Relaxed structures: Pm-3m MgAu(111) on R-3m PtCoO2(0001)

7 cells of MgAu(111) on 19 of PtCoO2(0001), with [2-31] along [8-1-70]; the film is strained by +0.8% and +0.8% in the plane and −0.2% along its normal. The learned potential PET-MAD placed the film on the substrate, for up to three pairs of terminations. DFT then relaxed up to 6 Å on each side of the interface, with the rest of the substrate held and the rest of the film rigid, and the same atoms of each slab alone.

The interface (49 Au, 38 Co, 49 Mg, 76 O and 38 Pt atoms), relaxed in r2SCAN+rVV10:
250
Lattice="-1.4077 -12.1909 0 9.8538 -7.3145 0 0 0 38.4" pbc="T T F"
O 5.633 -16.255 7.509
O 8.448 -16.255 7.509
O 1.41 -13.816 7.509
O 4.225 -13.816 7.509
O 7.041 -13.816 7.509
O 0.002 -11.378 7.509
O 2.818 -11.378 7.509
O 5.633 -11.378 7.509
O 8.448 -11.378 7.509
O 1.41 -8.94 7.509
O 4.225 -8.94 7.509
O 7.041 -8.94 7.509
O 0.002 -6.502 7.509
O 2.818 -6.502 7.509
O 5.633 -6.502 7.509
O 8.448 -6.502 7.509
O 1.41 -4.064 7.509
O 4.225 -4.064 7.509
O 0.002 -1.626 7.509
Co 8.448 -17.881 8.379
Co 4.225 -15.442 8.379
Co 7.04 -15.443 8.379
Co 0.002 -13.004 8.379
Co 2.817 -13.004 8.379
Co 5.633 -13.004 8.379
Co 8.448 -13.004 8.379
Co 1.409 -10.566 8.379
Co 4.225 -10.566 8.379
Co 7.04 -10.566 8.379
Co 0.002 -8.128 8.379
Co 2.817 -8.128 8.379
Co 5.633 -8.128 8.379
Co 8.448 -8.128 8.379
Co 1.409 -5.69 8.379
Co 4.225 -5.69 8.379
Co 7.04 -5.69 8.379
Co 0.002 -3.252 8.379
Co 2.817 -3.252 8.379
O 7.04 -17.069 9.376
O 2.817 -14.631 9.376
O 5.633 -14.631 9.376
O 8.448 -14.631 9.376
O 1.409 -12.193 9.376
O 4.225 -12.193 9.376
O 7.04 -12.193 9.376
O 0.002 -9.755 9.376
O 2.817 -9.755 9.376
O 5.633 -9.755 9.376
O 8.448 -9.755 9.376
O 1.409 -7.317 9.376
O 4.225 -7.317 9.376
O 7.04 -7.317 9.376
O 0.002 -4.878 9.376
O 2.817 -4.878 9.376
O 5.633 -4.878 9.376
O 1.409 -2.44 9.376
O 0.002 -0.002 9.376
Pt 7.038 -17.069 11.346
Pt 2.815 -14.63 11.346
Pt 5.63 -14.63 11.346
Pt 8.446 -14.63 11.346
Pt 1.407 -12.192 11.346
Pt 4.223 -12.192 11.346
Pt 7.038 -12.192 11.346
Pt 0 -9.754 11.346
Pt 2.815 -9.754 11.346
Pt 5.63 -9.754 11.346
Pt 8.446 -9.754 11.346
Pt 1.407 -7.316 11.346
Pt 4.223 -7.316 11.346
Pt 7.038 -7.316 11.346
Pt 0 -4.878 11.346
Pt 2.815 -4.878 11.346
Pt 5.63 -4.878 11.346
Pt 1.407 -2.439 11.346
Pt 0 -0.001 11.346
O 7.044 -17.061 13.346
O 5.625 -14.625 13.347
O 8.45 -14.636 13.35
O 7.04 -12.19 13.348
O -0.004 -9.753 13.349
O 2.814 -9.76 13.348
O 5.629 -9.755 13.343
O 8.448 -9.763 13.346
O 1.41 -7.309 13.35
O 4.214 -7.313 13.346
O 7.038 -7.316 13.338
O -0.008 -4.879 13.35
O 2.816 -4.881 13.348
O 5.63 -4.874 13.342
O 1.413 -2.438 13.347
O 0.003 -0.002 13.342
O 2.813 -14.629 13.352
O 1.409 -12.191 13.353
O 4.221 -12.192 13.352
Co 5.632 -16.25 14.31
Co 8.445 -16.257 14.329
Co 1.416 -13.812 14.329
Co 4.212 -13.813 14.329
Co 7.04 -13.82 14.313
Co -0.008 -11.379 14.32
Co 2.816 -11.389 14.331
Co 5.634 -11.374 14.318
Co 8.445 -11.379 14.329
Co 1.41 -8.936 14.314
Co 4.218 -8.94 14.311
Co 7.038 -8.945 14.308
Co -0.001 -6.503 14.324
Co 2.816 -6.503 14.329
Co 5.627 -6.499 14.306
Co 8.45 -6.5 14.305
Co 1.404 -4.064 14.313
Co 4.224 -4.071 14.318
Co 0.002 -1.631 14.31
O 5.623 -8.132 15.244
O 8.456 -8.132 15.242
O 7.038 -5.68 15.241
O 8.438 -17.893 15.289
O 4.22 -15.463 15.276
O 7.036 -15.441 15.279
O -0.019 -12.993 15.279
O 2.814 -13.006 15.305
O 5.636 -12.995 15.258
O 8.441 -13.02 15.278
O 1.395 -10.564 15.259
O 4.243 -10.557 15.276
O 7.031 -10.557 15.292
O 0.013 -8.126 15.28
O 2.813 -8.131 15.279
O 1.397 -5.679 15.281
O 4.236 -5.69 15.291
O 0.001 -3.252 15.278
O 2.819 -3.264 15.258
Pt 5.586 -13.169 17.346
Pt 1.57 -10.524 17.341
Pt 5.749 -8.141 17.348
Pt 8.404 -8.027 17.349
Pt 4.29 -15.478 17.393
Pt -0.073 -13.056 17.396
Pt 8.365 -12.961 17.404
Pt 4.214 -10.485 17.39
Pt -0.016 -8.243 17.401
Pt 6.968 -5.774 17.351
Pt 1.509 -5.634 17.401
Pt 2.702 -3.139 17.353
Pt 8.448 -17.877 17.479
Pt 7.15 -15.432 17.464
Pt 7.044 -10.589 17.472
Pt 2.732 -8.045 17.475
Pt 4.205 -5.704 17.477
Pt -0.052 -3.364 17.47
Pt 2.806 -13.014 17.671
Mg 5.421 -11.678 19.323
Mg 0.363 -11.407 19.323
Mg 0.006 -6.507 19.263
Mg 4.067 -3.739 19.331
Mg 6.058 -16.681 19.395
Mg 9.27 -9.103 19.394
Mg 4.376 -8.341 19.387
Au 4.823 -14.291 19.734
Au 2.927 -10.607 19.732
Au 7.039 -7.317 19.661
Au 2.103 -1.905 19.738
Au 8.762 -16.339 19.791
Au 8.208 -11.619 19.789
Au 2.725 -6.17 19.797
Mg 7.305 -14.182 20.67
Mg 1.595 -8.52 20.674
Mg 0.954 -4.11 20.665
Mg 2.814 -12.995 20.872
Mg 7.931 -18.762 20.988
Mg 6.533 -9.674 20.979
Mg 5.251 -5.7 20.991
Au 5.48 -12.431 21.912
Au 0.969 -10.965 21.907
Au 0.001 -6.497 21.938
Au 3.374 -3.409 21.914
Au 6.359 -16.858 22.013
Au 8.965 -9.289 22.013
Au 4.361 -8.003 22.01
Mg 4.579 -14.938 22.636
Mg 3.615 -10.511 22.64
Mg 1.673 -1.354 22.641
Mg 8.09 -11.824 22.712
Mg -0.839 -9.019 22.714
Mg 2.615 -5.956 22.718
Mg 7.051 -7.312 22.816
Au 8.335 -18.93 23.725
Au 7.23 -14.369 23.667
Au 2.84 -12.993 23.74
Au 6.207 -9.904 23.722
Au 1.823 -8.495 23.67
Au 5.23 -5.266 23.729
Au 0.85 -3.919 23.668
Mg 6.466 -16.938 24.662
Mg 5.46 -12.41 24.662
Mg 1.036 -11.017 24.662
Mg 8.879 -9.275 24.662
Mg 4.455 -7.882 24.662
Mg 0.031 -6.489 24.662
Mg 3.449 -3.354 24.662
Au 4.656 -14.964 25.599
Au 8.075 -11.83 25.599
Au 3.65 -10.436 25.599
Au -0.774 -9.043 25.599
Au 7.069 -7.302 25.599
Au 2.645 -5.908 25.599
Au 1.639 -1.38 25.599
Mg 8.28 -18.911 26.572
Mg 7.274 -14.383 26.572
Mg 2.85 -12.989 26.572
Mg 6.269 -9.855 26.572
Mg 1.845 -8.461 26.572
Mg 5.263 -5.327 26.572
Mg 0.839 -3.933 26.572
Au 6.47 -16.937 27.458
Au 5.465 -12.409 27.458
Au 1.041 -11.016 27.458
Au 8.883 -9.274 27.458
Au 4.459 -7.881 27.458
Au 0.035 -6.488 27.458
Au 3.454 -3.353 27.458
Mg 4.662 -14.962 28.329
Mg 8.081 -11.827 28.329
Mg 3.656 -10.434 28.329
Mg -0.768 -9.041 28.329
Mg 7.075 -7.299 28.329
Mg 2.651 -5.906 28.329
Mg 1.645 -1.378 28.329
Au 8.283 -18.91 29.481
Au 7.278 -14.382 29.481
Au 2.854 -12.988 29.481
Au 6.272 -9.854 29.481
Au 1.848 -8.46 29.481
Au 5.267 -5.326 29.481
Au 0.843 -3.932 29.481
Mg 6.474 -16.936 30.307
Mg 5.468 -12.408 30.307
Mg 1.044 -11.015 30.307
Mg 8.887 -9.274 30.307
Mg 4.463 -7.88 30.307
Mg 0.039 -6.487 30.307
Mg 3.457 -3.352 30.307
Au 4.662 -14.964 30.918
Au 8.081 -11.829 30.918
Au 3.656 -10.436 30.918
Au -0.768 -9.042 30.918
Au 7.075 -7.301 30.918
Au 2.651 -5.908 30.918
Au 1.645 -1.38 30.918

The strained slab of Pm-3m MgAu(111) alone (49 Au and 49 Mg atoms), relaxed in r2SCAN+rVV10:
98
Lattice="-1.4077 -12.1909 0 9.8538 -7.3145 0 0 0 25.6" pbc="T T F"
Mg 6.454 -16.951 6.918
Mg 5.449 -12.424 6.918
Mg 1.025 -11.03 6.918
Mg 8.867 -9.289 6.918
Mg 4.443 -7.896 6.918
Mg 0.019 -6.503 6.918
Mg 3.438 -3.367 6.918
Au 4.646 -14.981 7.743
Au 8.065 -11.847 7.744
Au 3.641 -10.453 7.744
Au -0.783 -9.06 7.743
Au 7.059 -7.319 7.743
Au 2.635 -5.925 7.744
Au 1.63 -1.397 7.743
Mg 8.256 -18.933 8.625
Mg 7.251 -14.405 8.626
Mg 2.827 -13.011 8.625
Mg 6.245 -9.877 8.626
Mg 1.821 -8.484 8.626
Mg 5.239 -5.349 8.625
Mg 0.816 -3.955 8.625
Au 6.43 -16.956 9.672
Au 5.425 -12.427 9.672
Au 1.001 -11.034 9.672
Au 8.844 -9.293 9.672
Au 4.42 -7.899 9.672
Au -0.004 -6.505 9.672
Au 3.415 -3.371 9.672
Mg 4.631 -14.985 10.548
Mg 8.049 -11.851 10.548
Mg 3.625 -10.457 10.548
Mg -0.799 -9.064 10.548
Mg 7.044 -7.323 10.548
Mg 2.62 -5.929 10.548
Mg 1.614 -1.401 10.548
Au 8.248 -18.937 11.457
Au 7.243 -14.409 11.457
Au 2.818 -13.016 11.457
Au 6.237 -9.882 11.457
Au 1.812 -8.488 11.457
Au 5.232 -5.353 11.456
Au 0.807 -3.96 11.456
Mg 6.441 -16.958 12.434
Mg 5.436 -12.43 12.434
Mg 1.012 -11.036 12.434
Mg 8.855 -9.295 12.434
Mg 4.43 -7.902 12.434
Mg 0.006 -6.508 12.434
Mg 3.425 -3.374 12.434
Au 4.632 -14.984 13.372
Au 8.05 -11.849 13.372
Au 3.626 -10.456 13.372
Au -0.798 -9.063 13.372
Au 7.045 -7.321 13.372
Au 2.621 -5.928 13.372
Au 1.615 -1.4 13.372
Mg 8.255 -18.93 14.345
Mg 7.25 -14.402 14.345
Mg 2.826 -13.009 14.345
Mg 6.244 -9.874 14.345
Mg 1.82 -8.481 14.345
Mg 5.239 -5.346 14.345
Mg 0.815 -3.953 14.345
Au 6.446 -16.957 15.231
Au 5.44 -12.429 15.231
Au 1.016 -11.036 15.231
Au 8.859 -9.294 15.231
Au 4.435 -7.901 15.231
Au 0.011 -6.507 15.231
Au 3.429 -3.373 15.231
Mg 4.638 -14.982 16.101
Mg 8.056 -11.847 16.101
Mg 3.632 -10.453 16.101
Mg -0.792 -9.06 16.101
Mg 7.051 -7.319 16.101
Mg 2.627 -5.926 16.101
Mg 1.621 -1.397 16.101
Au 8.259 -18.929 17.254
Au 7.253 -14.401 17.254
Au 2.829 -13.008 17.254
Au 6.248 -9.873 17.254
Au 1.824 -8.48 17.254
Au 5.242 -5.345 17.254
Au 0.818 -3.952 17.254
Mg 6.449 -16.956 18.08
Mg 5.444 -12.428 18.08
Mg 1.02 -11.035 18.08
Mg 8.863 -9.293 18.08
Mg 4.438 -7.9 18.08
Mg 0.014 -6.507 18.08
Mg 3.433 -3.372 18.08
Au 4.638 -14.983 18.691
Au 8.056 -11.848 18.691
Au 3.632 -10.455 18.691
Au -0.792 -9.062 18.691
Au 7.051 -7.32 18.691
Au 2.627 -5.927 18.691
Au 1.621 -1.399 18.691

The interface (49 Au, 38 Co, 49 Mg, 76 O and 38 Pt atoms), relaxed in r2SCAN+rVV10:
250
Lattice="-1.4077 -12.1909 0 9.8538 -7.3145 0 0 0 38.4" pbc="T T F"
O 5.633 -16.255 7.283
O 8.448 -16.255 7.283
O 1.41 -13.816 7.283
O 4.225 -13.816 7.283
O 7.041 -13.816 7.283
O 0.002 -11.378 7.283
O 2.818 -11.378 7.283
O 5.633 -11.378 7.283
O 8.448 -11.378 7.283
O 1.41 -8.94 7.283
O 4.225 -8.94 7.283
O 7.041 -8.94 7.283
O 0.002 -6.502 7.283
O 2.818 -6.502 7.283
O 5.633 -6.502 7.283
O 8.448 -6.502 7.283
O 1.41 -4.064 7.283
O 4.225 -4.064 7.283
O 0.002 -1.626 7.283
Co 8.448 -17.881 8.153
Co 4.225 -15.442 8.153
Co 7.04 -15.443 8.153
Co 0.002 -13.004 8.153
Co 2.817 -13.004 8.153
Co 5.633 -13.004 8.153
Co 8.448 -13.004 8.153
Co 1.409 -10.566 8.153
Co 4.225 -10.566 8.153
Co 7.04 -10.566 8.153
Co 0.002 -8.128 8.153
Co 2.817 -8.128 8.153
Co 5.633 -8.128 8.153
Co 8.448 -8.128 8.153
Co 1.409 -5.69 8.153
Co 4.225 -5.69 8.153
Co 7.04 -5.69 8.153
Co 0.002 -3.252 8.153
Co 2.817 -3.252 8.153
O 7.04 -17.069 9.15
O 2.817 -14.631 9.15
O 5.633 -14.631 9.15
O 8.448 -14.631 9.15
O 1.409 -12.193 9.15
O 4.225 -12.193 9.15
O 7.04 -12.193 9.15
O 0.002 -9.755 9.15
O 2.817 -9.755 9.15
O 5.633 -9.755 9.15
O 8.448 -9.755 9.15
O 1.409 -7.317 9.15
O 4.225 -7.317 9.15
O 7.04 -7.317 9.15
O 0.002 -4.878 9.15
O 2.817 -4.878 9.15
O 5.633 -4.878 9.15
O 1.409 -2.44 9.15
O 0.002 -0.002 9.15
Pt 7.038 -17.069 11.12
Pt 2.815 -14.63 11.12
Pt 5.63 -14.63 11.12
Pt 8.446 -14.63 11.12
Pt 1.407 -12.192 11.12
Pt 4.223 -12.192 11.12
Pt 7.038 -12.192 11.12
Pt 0 -9.754 11.12
Pt 2.815 -9.754 11.12
Pt 5.63 -9.754 11.12
Pt 8.446 -9.754 11.12
Pt 1.407 -7.316 11.12
Pt 4.223 -7.316 11.12
Pt 7.038 -7.316 11.12
Pt 0 -4.878 11.12
Pt 2.815 -4.878 11.12
Pt 5.63 -4.878 11.12
Pt 1.407 -2.439 11.12
Pt 0 -0.001 11.12
O 7.041 -17.068 13.12
O 2.813 -14.629 13.121
O 5.635 -14.622 13.12
O 8.442 -14.629 13.124
O 1.413 -12.191 13.124
O 4.219 -12.185 13.124
O 7.036 -12.191 13.123
O -0.001 -9.751 13.121
O 2.811 -9.758 13.124
O 5.63 -9.753 13.121
O 8.446 -9.75 13.124
O 1.409 -7.316 13.123
O 4.214 -7.313 13.12
O 7.035 -7.316 13.119
O -0.001 -4.875 13.115
O 2.815 -4.878 13.123
O 5.629 -4.872 13.119
O 1.407 -2.435 13.124
O 0.001 -0.007 13.121
Co 5.634 -16.256 14.087
Co 8.447 -16.253 14.095
Co 1.409 -13.817 14.097
Co 4.224 -13.812 14.09
Co 7.038 -13.815 14.1
Co 0 -11.379 14.09
Co 2.815 -11.378 14.103
Co 5.632 -11.374 14.097
Co 8.447 -11.381 14.091
Co 1.405 -8.939 14.097
Co 4.219 -8.939 14.091
Co 7.037 -8.94 14.094
Co 0.001 -6.497 14.089
Co 2.814 -6.501 14.099
Co 5.63 -6.495 14.086
Co 8.44 -6.504 14.088
Co 1.403 -4.063 14.089
Co 4.221 -4.063 14.094
Co 0 -1.625 14.1
O 8.446 -17.901 15.04
O 4.239 -15.43 15.038
O 7.032 -15.442 15.041
O 8.463 -12.998 15.05
O 7.044 -10.58 15.047
O 0.008 -8.113 15.046
O 5.611 -8.115 15.04
O 8.444 -8.121 15.041
O 1.392 -5.675 15.049
O 4.226 -5.692 15.039
O 7.037 -5.688 15.04
O 2.798 -3.249 15.047
O 0.012 -12.992 15.063
O 2.819 -13.021 15.051
O 5.614 -12.996 15.064
O 1.387 -10.558 15.051
O 4.235 -10.552 15.051
O 2.817 -8.144 15.063
O -0.003 -3.268 15.051
Pt 8.463 -17.827 17.143
Pt 4.173 -15.451 17.143
Pt 5.662 -8.153 17.141
Pt 7.065 -15.428 17.188
Pt -0.046 -13.022 17.186
Pt 2.83 -12.966 17.19
Pt 5.677 -13.026 17.186
Pt 8.435 -12.996 17.193
Pt 1.435 -10.595 17.183
Pt 4.173 -10.585 17.183
Pt 7.026 -10.544 17.205
Pt -0.007 -8.15 17.201
Pt 8.438 -8.168 17.188
Pt 2.82 -8.075 17.192
Pt 1.397 -5.695 17.192
Pt 4.188 -5.679 17.186
Pt 0.014 -3.242 17.19
Pt 2.842 -3.244 17.197
Pt 7.042 -5.685 17.301
Mg 5.642 -15.899 19.326
Mg 8.715 -6.679 19.321
Mg 5.323 -6.647 19.323
Au 8.481 -16.427 19.37
Mg 1.553 -13.824 19.411
Au 7.068 -13.544 19.421
Au 2.805 -11.374 19.387
Mg 5.554 -11.232 19.404
Mg 1.325 -9.055 19.407
Au 6.854 -8.873 19.373
Au 2.566 -6.59 19.42
Mg -0.01 -4.87 19.364
Au 4.349 -3.953 19.365
Au 0.201 -1.776 19.416
Au 0.155 -11.799 20.835
Au 4.529 -13.425 20.876
Au 3.766 -8.845 20.851
Au 8.197 -10.388 21.104
Au -0.724 -7.189 21.099
Au 2.355 -4.316 21.098
Au 7.026 -5.666 21.221
Mg 8.229 -17.185 21.875
Mg 3.716 -15.936 21.871
Mg 7.144 -12.768 21.924
Mg 2.799 -11.352 21.935
Mg 6.317 -8.27 21.876
Mg 1.865 -6.91 21.921
Mg 0.838 -2.208 21.921
Au 2.034 -13.945 22.716
Au 5.436 -10.736 22.707
Au 0.936 -9.39 22.715
Au -0.013 -4.861 22.686
Au 6.321 -15.32 22.773
Au 8.874 -7.567 22.78
Au 4.467 -6.328 22.79
Mg 4.601 -13.31 23.706
Mg 0.218 -11.933 23.694
Mg 3.601 -8.83 23.698
Mg 8.058 -10.197 23.781
Mg -0.821 -7.393 23.78
Mg 2.595 -4.29 23.779
Mg 7.034 -5.67 23.854
Au 8.243 -17.276 24.663
Au 3.819 -15.883 24.663
Au 7.237 -12.748 24.663
Au 2.813 -11.355 24.663
Au 6.232 -8.22 24.663
Au 1.808 -6.827 24.663
Au 0.802 -2.299 24.663
Mg 6.433 -15.302 25.6
Mg 2.009 -13.909 25.6
Mg 5.427 -10.774 25.6
Mg 1.003 -9.381 25.6
Mg 8.846 -7.64 25.6
Mg 4.422 -6.246 25.6
Mg -0.002 -4.853 25.6
Au 4.622 -13.329 26.556
Au 0.198 -11.936 26.556
Au 8.04 -10.195 26.556
Au 3.616 -8.801 26.556
Au -0.808 -7.408 26.556
Au 7.035 -5.667 26.556
Au 2.611 -4.273 26.556
Mg 8.245 -17.276 27.486
Mg 3.82 -15.883 27.486
Mg 7.239 -12.748 27.486
Mg 2.815 -11.355 27.486
Mg 6.234 -8.22 27.486
Mg 1.809 -6.827 27.486
Mg 0.804 -2.299 27.486
Au 6.433 -15.301 28.355
Au 2.009 -13.907 28.355
Au 5.428 -10.773 28.355
Au 1.003 -9.379 28.355
Au 8.846 -7.638 28.355
Au 4.422 -6.245 28.355
Au -0.002 -4.851 28.355
Mg 4.628 -13.326 29.4
Mg 0.204 -11.933 29.4
Mg 8.046 -10.191 29.4
Mg 3.622 -8.798 29.4
Mg -0.802 -7.405 29.4
Mg 7.041 -5.663 29.4
Mg 2.617 -4.27 29.4
Au 8.251 -17.277 30.284
Au 3.827 -15.884 30.284
Au 7.246 -12.749 30.284
Au 2.822 -11.356 30.284
Au 6.24 -8.221 30.284
Au 1.816 -6.828 30.284
Au 0.811 -2.3 30.284
Mg 6.441 -15.299 31.127
Mg 2.017 -13.906 31.127
Mg 5.436 -10.771 31.127
Mg 1.012 -9.378 31.127
Mg 8.855 -7.636 31.127
Mg 4.431 -6.243 31.127
Mg 0.006 -4.85 31.127

The strained slab of Pm-3m MgAu(111) alone (49 Au and 49 Mg atoms), relaxed in r2SCAN+rVV10:
98
Lattice="-1.4077 -12.1909 0 9.8538 -7.3145 0 0 0 25.6" pbc="T T F"
Au 8.23 -17.276 6.933
Au 3.806 -15.882 6.933
Au 7.225 -12.748 6.933
Au 2.801 -11.354 6.933
Au 6.22 -8.22 6.933
Au 1.795 -6.826 6.933
Au 0.79 -2.298 6.933
Mg 6.426 -15.299 7.449
Mg 2.002 -13.906 7.449
Mg 5.421 -10.771 7.449
Mg 0.997 -9.378 7.449
Mg 8.839 -7.636 7.449
Mg 4.415 -6.243 7.449
Mg -0.009 -4.85 7.449
Au 4.625 -13.32 8.351
Au 0.201 -11.927 8.351
Au 8.044 -10.186 8.351
Au 3.62 -8.793 8.351
Au -0.804 -7.399 8.351
Au 7.038 -5.658 8.351
Au 2.614 -4.264 8.351
Mg 8.246 -17.281 9.504
Mg 3.822 -15.888 9.504
Mg 7.24 -12.753 9.504
Mg 2.816 -11.36 9.504
Mg 6.235 -8.225 9.504
Mg 1.811 -6.832 9.504
Mg 0.805 -2.304 9.504
Au 6.426 -15.32 10.35
Au 2.002 -13.927 10.35
Au 5.421 -10.792 10.35
Au 0.997 -9.399 10.35
Au 8.84 -7.657 10.35
Au 4.415 -6.264 10.35
Au -0.009 -4.871 10.35
Mg 4.616 -13.334 11.254
Mg 0.192 -11.941 11.254
Mg 8.035 -10.199 11.254
Mg 3.611 -8.806 11.254
Mg -0.813 -7.413 11.254
Mg 7.029 -5.671 11.254
Mg 2.605 -4.278 11.254
Au 8.233 -17.275 12.226
Au 3.809 -15.882 12.226
Au 7.227 -12.747 12.226
Au 2.803 -11.354 12.226
Au 6.222 -8.219 12.226
Au 1.798 -6.826 12.226
Au 0.792 -2.298 12.226
Mg 6.423 -15.301 13.163
Mg 1.999 -13.908 13.163
Mg 5.418 -10.773 13.163
Mg 0.993 -9.38 13.163
Mg 8.836 -7.638 13.163
Mg 4.412 -6.245 13.163
Mg -0.012 -4.852 13.163
Au 4.612 -13.328 14.119
Au 0.188 -11.935 14.119
Au 8.031 -10.193 14.119
Au 3.606 -8.8 14.119
Au -0.818 -7.407 14.119
Au 7.025 -5.665 14.119
Au 2.601 -4.272 14.119
Mg 8.235 -17.275 15.049
Mg 3.81 -15.882 15.049
Mg 7.229 -12.747 15.049
Mg 2.805 -11.354 15.049
Mg 6.224 -8.219 15.049
Mg 1.8 -6.826 15.049
Mg 0.794 -2.298 15.049
Au 6.423 -15.299 15.918
Au 1.999 -13.906 15.918
Au 5.418 -10.771 15.918
Au 0.993 -9.378 15.918
Au 8.836 -7.637 15.918
Au 4.412 -6.243 15.918
Au -0.012 -4.85 15.918
Mg 4.618 -13.325 16.963
Mg 0.194 -11.931 16.963
Mg 8.036 -10.19 16.963
Mg 3.612 -8.797 16.963
Mg -0.812 -7.403 16.963
Mg 7.031 -5.662 16.963
Mg 2.607 -4.269 16.963
Au 8.241 -17.276 17.846
Au 3.817 -15.883 17.846
Au 7.236 -12.748 17.846
Au 2.812 -11.355 17.846
Au 6.23 -8.22 17.846
Au 1.806 -6.826 17.846
Au 0.801 -2.299 17.846
Mg 6.432 -15.298 18.689
Mg 2.007 -13.905 18.689
Mg 5.426 -10.77 18.689
Mg 1.002 -9.377 18.689
Mg 8.845 -7.635 18.689
Mg 4.421 -6.242 18.689
Mg -0.004 -4.849 18.689
